Relaxed crystal structures

ScSiTe3 (R-3), relaxed in r2SCAN:
{"group": "R-3", "cell": {"a": 7.061, "c": 22.294}, "sites": [["Sc", "6c", 0, 0, 0.3335], ["Si", "6c", 0, 0, 0.0513], ["Te", "18f", -0.0003, 0.3419, 0.0831]]}

Ca6ZrSi4 (P-43m), relaxed in r2SCAN:
{"group": "P-43m", "cell": {"a": 7.07}, "sites": [["Zr", "1a", 0, 0, 0], ["Ca", "3c", 0, 0.5, 0.5], ["Ca", "3d", 0.5, 0, 0], ["Si", "4e", 0.2245, 0.2245, 0.2245]]}
